Relaxed point defects in Sr2HfO4 (P42/ncm)

Each is one defect in a periodic cell, named by the atoms that it adds and removes. Nearby atoms may have rearranged, and its site needn't be the most stable one. Unless it was free, the lattice is the bulk crystal's, which may come from another functional.

Rb in place of one Sr atom (Hf16O64RbSr31, charge -1), loosely relaxed in r2SCAN:
112
Lattice="11.6418 0 0 0 11.6418 0 0 0 12.5753" pbc="T T T"
O 7.267 4.377 0.01
O 4.378 7.266 0.01
Hf 0 8.72 0.01
Hf 8.722 11.64 0.01
O 10.092 10.09 0.219
O 4.355 4.353 0.291
O 10.164 4.359 0.266
O 4.361 10.162 0.267
Sr 8.626 2.828 1.844
Sr 2.857 2.857 1.844
Sr 5.895 5.891 1.841
Sr 2.828 8.626 1.845
Rb 0.058 0.055 1.925
Sr 5.811 0.086 1.858
Sr 0.088 5.808 1.858
Sr 8.646 8.645 1.87
O 8.433 0.248 2.037
O 3.003 0.306 2.03
O 6.03 2.671 2.027
O 0.305 3 2.03
O 2.674 6.031 2.027
O 0.249 8.429 2.036
O 8.489 6.064 2.05
O 6.064 8.484 2.051
O 3.149 3.147 4.231
O 9.005 3.126 4.233
O 5.559 5.558 4.21
O 3.125 9.002 4.234
O 11.383 5.589 4.254
O 8.982 8.979 4.271
O 5.589 11.381 4.253
Sr 5.728 2.981 4.412
Sr 11.571 3.01 4.413
Sr 2.981 5.726 4.411
Sr 8.822 5.744 4.424
Sr 5.745 8.821 4.424
Sr 11.56 8.799 4.412
O 11.289 11.284 4.439
Sr 3.011 11.569 4.413
Sr 8.804 11.557 4.413
O 1.446 1.444 5.976
O 7.273 1.459 5.972
O 1.46 7.273 5.974
O 7.273 7.273 5.955
O 7.278 4.368 6.237
O 4.369 7.275 6.234
Hf 5.823 0 6.295
O 4.359 1.448 6.262
Hf 2.902 2.901 6.274
Hf 8.735 2.908 6.287
O 1.45 4.358 6.262
Hf 0.002 5.822 6.297
Hf 5.82 5.819 6.25
O 10.19 7.277 6.32
Hf 2.909 8.733 6.288
Hf 8.737 8.734 6.33
O 7.28 10.189 6.319
O 10.178 1.456 6.377
O 1.459 10.177 6.381
Hf 11.626 11.624 6.367
O 4.363 4.361 6.565
O 10.184 4.368 6.6
O 4.371 10.182 6.6
O 10.169 10.167 6.772
Sr 5.89 2.857 8.142
Sr 2.861 5.889 8.142
Sr 8.626 5.878 8.146
Sr 5.877 8.623 8.146
Sr 2.839 0.092 8.164
Sr 8.627 0.111 8.171
Sr 0.093 2.836 8.163
Sr 0.112 8.624 8.171
O 6.048 0.276 8.336
O 2.688 2.687 8.324
O 8.446 2.709 8.331
O 0.279 6.044 8.337
O 6.042 6.041 8.301
O 2.712 8.443 8.332
O 8.418 8.418 8.35
O 0.29 0.29 8.415
O 5.604 3.218 10.503
O 11.385 3.167 10.515
O 3.22 5.602 10.503
O 8.935 5.586 10.517
O 5.589 8.935 10.517
O 11.411 8.955 10.52
O 3.169 11.382 10.515
O 8.955 11.408 10.52
Sr 3.004 3.002 10.707
Sr 8.812 2.997 10.717
Sr 11.545 5.737 10.715
Sr 5.765 5.764 10.697
Sr 3 8.81 10.716
Sr 8.822 8.82 10.714
Sr 5.74 11.544 10.714
Sr 11.548 11.545 10.752
O 7.274 1.467 12.242
O 1.469 7.273 12.24
O 1.483 1.481 12.271
O 7.299 7.298 12.281
O 4.391 1.452 12.444
O 1.454 4.389 12.444
O 10.141 1.503 12.54
Hf 5.821 2.909 12.54
Hf 2.911 5.819 12.539
O 1.505 10.138 12.541
Hf 2.909 0.001 12.572
Hf 0.003 2.908 12.571
Hf 8.735 5.82 12.571
O 10.218 7.231 12.558
Hf 5.822 8.734 12.571
O 7.233 10.216 12.56

Rb in place of one Sr atom (Hf16O64RbSr31, charge +1), loosely relaxed in r2SCAN:
112
Lattice="11.6418 0 0 0 11.6418 0 0 0 12.5753" pbc="T T T"
O 10.171 1.458 0.012
Hf 11.64 2.89 0.026
O 7.237 4.387 0.004
O 4.39 7.234 0.006
Hf 11.633 8.719 0.013
O 1.461 10.168 0.01
Hf 2.893 11.637 0.026
Hf 8.722 11.63 0.013
O 10.138 4.332 0.248
O 4.335 10.135 0.249
O 10.09 10.087 0.239
O 4.323 4.321 0.27
Sr 5.8 0.077 1.802
Sr 8.609 2.823 1.809
Sr 0.081 5.797 1.803
Sr 5.876 5.871 1.83
Sr 2.825 8.607 1.809
Sr 2.847 2.845 1.854
Sr 8.641 8.639 1.859
O 8.435 0.235 2.048
O 6.017 2.665 2.02
O 2.668 6.015 2.02
O 0.238 8.432 2.048
O 3.033 0.279 2.051
O 0.28 3.03 2.051
O 8.479 6.057 2.052
O 6.06 8.475 2.053
Rb 11.631 11.627 2.149
O 8.934 3.132 4.218
O 5.544 5.542 4.239
O 3.137 8.929 4.217
O 3.158 3.154 4.26
O 11.379 5.752 4.251
O 9.08 9.076 4.267
O 5.754 11.379 4.251
Sr 5.762 2.982 4.385
Sr 11.53 3.128 4.389
Sr 8.783 5.707 4.409
Sr 2.983 5.756 4.385
Sr 11.573 8.439 4.403
Sr 5.711 8.782 4.409
Sr 3.129 11.526 4.388
Sr 8.441 11.568 4.402
O 0.8 0.797 4.676
O 1.401 1.391 5.941
O 7.279 7.275 5.897
O 7.216 1.477 6.032
O 1.482 7.211 6.031
O 10.12 1.324 6.186
O 4.329 1.431 6.247
O 1.431 4.323 6.248
O 1.324 10.114 6.184
Hf 8.727 2.876 6.268
Hf 2.981 2.978 6.281
O 7.289 4.362 6.283
Hf 5.835 5.832 6.267
Hf 11.636 5.786 6.334
O 4.366 7.287 6.282
O 10.179 7.255 6.347
Hf 2.879 8.724 6.267
Hf 8.714 8.711 6.301
O 7.257 10.175 6.347
Hf 5.789 11.633 6.333
O 10.21 4.308 6.55
O 4.309 10.208 6.548
Hf 11.559 11.556 6.503
O 4.366 4.366 6.65
O 10.167 10.165 6.685
Sr 2.889 0.042 8.195
Sr 8.568 0.065 8.193
Sr 5.959 2.848 8.155
Sr 0.044 2.885 8.194
Sr 8.638 5.881 8.161
Sr 2.853 5.958 8.155
Sr 0.068 8.565 8.193
Sr 5.883 8.635 8.161
O 2.558 2.554 8.254
O 8.544 2.645 8.316
O 6.083 6.08 8.3
O 2.647 8.543 8.315
O 8.457 8.456 8.329
O 6.002 0.244 8.356
O 0.281 0.275 8.372
O 0.251 5.999 8.356
O 11.399 3.116 10.527
O 5.59 3.199 10.482
O 3.201 5.587 10.482
O 8.937 5.565 10.511
O 5.569 8.934 10.511
O 11.412 8.974 10.522
O 3.119 11.394 10.527
O 8.977 11.408 10.522
Sr 2.976 2.972 10.696
Sr 8.828 2.972 10.737
Sr 5.762 5.76 10.703
Sr 2.976 8.824 10.737
Sr 8.818 8.813 10.731
Sr 11.541 5.714 10.756
Sr 5.717 11.538 10.756
Sr 11.56 11.557 10.808
O 1.486 1.483 12.34
O 7.287 1.473 12.25
O 1.476 7.284 12.25
O 7.307 7.304 12.274
O 4.394 1.426 12.441
O 1.429 4.391 12.44
Hf 5.805 2.904 12.527
Hf 2.906 5.802 12.527
Hf 8.721 5.813 12.567
O 10.224 7.214 12.557
Hf 5.817 8.718 12.568
O 7.217 10.22 12.555

Rb in place of one Sr atom (Hf16O64RbSr31, atomic moments summing to 0.9 μB), loosely relaxed in r2SCAN:
112
Lattice="11.6418 0 0 0 11.6418 0 0 0 12.5753" pbc="T T T"
Hf 11.635 2.897 0.006
O 7.234 4.396 0.004
Hf 8.726 5.815 0
O 4.399 7.231 0.004
Hf 5.818 8.722 0
Hf 11.632 8.703 0.002
Hf 2.899 11.632 0.006
Hf 8.706 11.63 0.002
O 10.062 10.059 0.201
O 4.323 4.32 0.292
O 10.131 4.326 0.259
O 4.33 10.128 0.258
Sr 5.786 0.078 1.84
Sr 2.841 2.838 1.843
Sr 8.625 2.808 1.831
Sr 0.081 5.784 1.84
Sr 5.881 5.878 1.843
Sr 2.811 8.622 1.831
Sr 8.641 8.638 1.869
Rb 11.622 11.619 1.947
O 8.446 0.233 2.039
O 3.007 0.284 2.035
O 6.034 2.663 2.024
O 0.287 3.002 2.035
O 2.667 6.031 2.025
O 0.235 8.443 2.039
O 8.482 6.046 2.057
O 6.049 8.479 2.057
O 9.004 3.046 4.239
O 5.519 5.516 4.213
O 11.395 5.702 4.246
O 3.049 9.002 4.239
O 9.075 9.072 4.241
O 5.707 11.392 4.247
O 3.098 3.095 4.255
Sr 11.592 2.939 4.41
Sr 5.734 2.96 4.394
Sr 2.963 5.731 4.395
Sr 8.838 5.688 4.409
Sr 11.605 8.608 4.415
Sr 5.692 8.834 4.409
Sr 2.942 11.589 4.41
Sr 8.612 11.601 4.415
O 0.3 0.295 4.487
O 7.288 7.284 5.872
O 7.253 1.466 6.011
O 1.471 7.248 6.01
O 1.454 1.449 6.166
O 7.291 4.374 6.218
Hf 5.836 5.833 6.231
O 4.379 7.29 6.218
O 4.353 1.45 6.258
Hf 2.953 2.949 6.293
Hf 8.733 2.896 6.3
O 1.452 4.348 6.259
Hf 0.001 5.794 6.296
O 10.196 7.277 6.311
Hf 2.899 8.73 6.3
Hf 8.731 8.727 6.271
O 7.278 10.191 6.311
Hf 5.797 11.64 6.296
O 10.15 1.41 6.411
O 1.411 10.145 6.413
Hf 11.615 11.613 6.522
O 4.374 4.373 6.608
O 10.189 4.351 6.576
O 4.353 10.187 6.576
O 10.193 10.192 6.612
Sr 8.641 5.887 8.15
Sr 5.89 8.637 8.15
Sr 2.876 0.078 8.191
Sr 8.58 0.091 8.175
Sr 0.079 2.872 8.191
Sr 5.915 2.852 8.155
Sr 2.855 5.913 8.156
Sr 0.092 8.576 8.176
O 6.022 0.25 8.34
O 2.658 2.655 8.324
O 8.445 2.717 8.339
O 0.253 6.017 8.34
O 6.083 6.079 8.275
O 2.72 8.443 8.339
O 8.476 8.473 8.306
O 0.297 0.294 8.462
O 5.593 3.214 10.5
O 11.382 3.155 10.526
O 3.216 5.588 10.5
O 8.926 5.594 10.515
O 5.599 8.924 10.515
O 11.4 8.935 10.515
O 3.158 11.378 10.526
O 8.937 11.396 10.516
Sr 2.997 2.993 10.72
Sr 8.813 2.996 10.727
Sr 11.542 5.723 10.732
Sr 5.772 5.771 10.685
Sr 3 8.808 10.727
Sr 8.812 8.807 10.712
Sr 5.726 11.541 10.732
Sr 11.537 11.535 10.793
O 7.285 1.48 12.245
O 1.483 7.283 12.244
O 1.483 1.48 12.302
O 7.318 7.315 12.291
O 4.395 1.431 12.448
O 1.434 4.392 12.448
O 10.154 1.467 12.548
Hf 5.812 2.906 12.539
Hf 2.909 5.809 12.539
O 1.47 10.151 12.547
O 10.24 7.193 12.567
O 7.196 10.236 12.567
